Relaxed structures: P6222 CrSi2(10-10) on Immm Na2PtO2(001)

1 cell of CrSi2(10-10) on 2 of Na2PtO2(001), with [1-210] along [010]; the film is strained by +4.1% and −0.6% in the plane and −0.1% along its normal. The learned potential PET-MAD placed the film on the substrate, for up to three pairs of terminations. DFT then relaxed up to 6 Å on each side of the interface, with the rest of the substrate held and the rest of the film rigid, and the same atoms of each slab alone.

The interface (18 Cr, 16 Na, 16 O, 8 Pt and 36 Si atoms), relaxed in r2SCAN+rVV10:
94
Lattice="0 4.5388 0 -6.2719 0 0 0 0 53.76" pbc="T T F"
Na -3.137 0.01 6.509
Na -0.001 0.01 6.509
O -6.267 2.278 6.679
O -3.131 2.278 6.679
Pt -4.7 2.269 7.979
Pt -1.564 2.269 7.979
O -6.267 2.271 9.312
O -3.131 2.271 9.312
Na -3.139 0.001 9.697
Na -0.003 0.001 9.697
Na -4.698 2.269 11.045
Na -1.562 2.269 11.045
O -4.704 0 11.399
O -1.568 0 11.399
Pt -3.136 0 12.724
Pt 0 0 12.724
O -4.704 0 14.049
O -1.568 0 14.049
Na -4.704 2.269 14.37
Na -1.568 2.269 14.37
Na -3.136 0 15.754
Na 0 0 15.754
O -3.136 2.269 16.075
O 0 2.269 16.075
Pt -4.704 2.269 17.399
Pt -1.568 2.269 17.399
O -3.135 2.268 18.716
O -0.002 2.273 18.717
Na -3.144 0 19.019
Na -0.001 0.005 19.023
Na -4.708 2.373 20.395
Na -1.57 2.166 20.453
O -1.578 4.391 20.708
O -4.708 0.16 20.797
Pt -3.1 0.022 22.074
Pt -0.009 4.439 22.064
O -1.567 4.174 23.366
O -4.747 0.254 23.506
Na -4.183 2.445 23.477
Na -0.623 1.848 23.988
Cr -2.332 3.974 25.015
Si -4.491 0.318 25.34
Si -2.55 1.717 26.023
Si -0.348 4.013 26.207
Cr -4.555 2.854 26.763
Si -0.366 1.708 27.339
Si -2.454 3.993 27.396
Si -4.536 0.608 27.967
Cr -2.442 1.73 28.625
Cr -0.344 4.014 28.662
Si -4.521 2.874 29.233
Si -0.335 1.739 29.883
Si -2.439 3.997 29.906
Cr -4.516 0.602 30.516
Si -2.437 1.738 31.124
Si -0.326 3.999 31.125
Si -4.519 2.865 31.779
Cr -0.343 1.734 32.39
Cr -2.426 4 32.392
Si -4.52 0.599 33.01
Si -2.424 1.726 33.663
Si -0.341 4.01 33.663
Cr -4.519 2.87 34.277
Si -0.326 1.729 34.896
Si -2.437 4.008 34.896
Si -4.519 0.596 35.55
Cr -2.426 1.731 36.163
Cr -0.343 4.003 36.162
Si -4.52 2.868 36.781
Si -0.341 1.74 37.434
Si -2.424 3.995 37.435
Cr -4.519 0.6 38.049
Si -2.437 1.738 38.667
Si -0.326 3.999 38.668
Si -4.519 2.865 39.321
Cr -0.343 1.734 39.933
Cr -2.426 4 39.934
Si -4.52 0.599 40.553
Si -2.424 1.726 41.206
Si -0.341 4.01 41.205
Cr -4.519 2.87 41.82
Si -2.434 4.009 42.439
Si -0.328 1.728 42.456
Si -4.519 0.59 43.106
Cr -2.427 1.729 43.673
Cr -0.344 4.007 43.686
Si -4.52 2.863 44.373
Si -0.374 1.771 45.003
Si -2.408 3.974 44.959
Cr -4.495 0.562 45.546
Si -2.459 1.542 46.356
Si -0.328 4.052 46.376
Si -4.535 2.82 46.894
Cr -0.31 1.742 47.291

The strained slab of P6222 CrSi2(10-10) alone (18 Cr and 36 Si atoms), relaxed in r2SCAN+rVV10:
54
Lattice="0 4.5388 0 -6.2719 0 0 0 0 35.84" pbc="T T F"
Cr -2.536 3.94 6.826
Si -4.531 0.501 7.226
Si -2.49 1.716 7.721
Si -0.395 3.94 7.833
Cr -4.573 2.828 8.55
Si -0.381 1.696 9.101
Si -2.473 3.996 9.133
Si -4.565 0.593 9.729
Cr -2.465 1.722 10.374
Cr -0.379 3.999 10.398
Si -4.554 2.861 10.985
Si -0.367 1.729 11.636
Si -2.466 3.99 11.653
Cr -4.545 0.591 12.273
Si -2.468 1.729 12.877
Si -0.356 3.989 12.877
Si -4.549 2.856 13.531
Cr -0.373 1.724 14.143
Cr -2.456 3.991 14.144
Si -4.55 0.589 14.762
Si -2.454 1.717 15.416
Si -0.371 4 15.415
Cr -4.549 2.86 16.03
Si -0.356 1.72 16.649
Si -2.468 3.998 16.648
Si -4.549 0.587 17.302
Cr -2.456 1.722 17.915
Cr -0.373 3.994 17.914
Si -4.55 2.859 18.534
Si -0.371 1.731 19.186
Si -2.454 3.986 19.187
Cr -4.549 0.591 19.801
Si -2.468 1.729 20.419
Si -0.356 3.989 20.42
Si -4.549 2.856 21.073
Cr -0.373 1.724 21.685
Cr -2.456 3.991 21.687
Si -4.55 0.589 22.305
Si -2.454 1.717 22.958
Si -0.371 4 22.957
Cr -4.549 2.86 23.572
Si -0.358 1.719 24.209
Si -2.464 4 24.191
Si -4.55 0.581 24.858
Cr -2.457 1.72 25.425
Cr -0.375 3.998 25.438
Si -4.55 2.854 26.125
Si -2.439 3.964 26.711
Si -0.405 1.761 26.755
Cr -4.525 0.553 27.299
Si -2.489 1.532 28.108
Si -0.358 4.042 28.128
Si -4.565 2.81 28.646
Cr -0.34 1.732 29.043
